Relaxed structures: I4/mmm Dy2O2Te(101) on Fd-3m Si(111)

2 cells of Dy2O2Te(101) on 4 of Si(111), with [010] along [10-1]; the film is strained by +2.6% and −1.5% in the plane and −0.2% along its normal. The learned potential PET-MAD placed the film on the substrate, for up to three pairs of terminations. DFT then relaxed up to 6 Å on each side of the interface, with the rest of the substrate held and the rest of the film rigid, and the same atoms of each slab alone.

The strained slab of I4/mmm Dy2O2Te(101) alone (24 Dy, 24 O and 12 Te atoms), relaxed in r2SCAN+rVV10:
60
Lattice="3.8403 0 0 0 13.3032 0 0 0 33.6" pbc="T T F"
O 1.908 2.732 6.539
Dy 3.828 3.734 6.545
O 3.828 9.383 6.539
Dy 1.908 10.386 6.545
Te 1.909 6.062 7.508
Te 3.829 12.714 7.508
O 3.828 2.994 8.498
O 1.908 9.646 8.498
Dy 1.908 1.921 8.681
Dy 3.828 8.572 8.681
Dy 3.828 4.649 10.018
Dy 1.908 11.301 10.018
O 1.908 3.531 10.308
O 3.828 10.182 10.308
Te 3.825 0.526 11.22
Te 1.905 7.177 11.22
O 3.828 4.16 12.161
O 1.907 10.811 12.161
Dy 1.908 3.093 12.504
Dy 3.828 9.744 12.504
Dy 3.828 5.809 13.683
Dy 1.908 12.46 13.683
O 1.908 4.742 14.024
O 3.828 11.393 14.024
Te 3.83 1.729 14.95
Te 1.91 8.38 14.95
O 3.828 5.362 15.871
O 1.907 12.014 15.871
Dy 1.908 4.295 16.214
Dy 3.828 10.946 16.214
Dy 1.908 0.359 17.393
Dy 3.828 7.011 17.393
O 1.908 5.944 17.734
O 3.828 12.596 17.734
Te 3.83 2.931 18.66
Te 1.91 9.582 18.66
O 3.828 6.564 19.582
O 1.907 13.216 19.582
Dy 1.908 5.497 19.924
Dy 3.828 12.149 19.924
Dy 1.908 1.562 21.103
Dy 3.828 8.213 21.103
O 3.828 0.494 21.444
O 1.908 7.146 21.444
Te 3.83 4.133 22.37
Te 1.91 10.785 22.37
O 1.909 1.12 23.296
O 3.829 7.772 23.296
Dy 3.828 0.002 23.584
Dy 1.908 6.653 23.584
Dy 1.909 2.735 24.902
Dy 3.829 9.387 24.902
O 3.829 1.666 25.106
O 1.909 8.317 25.106
Te 3.829 5.232 26.084
Te 1.909 11.884 26.084
Dy 3.829 0.93 27.073
O 1.909 1.926 27.084
Dy 1.909 7.582 27.073
O 3.829 8.577 27.084
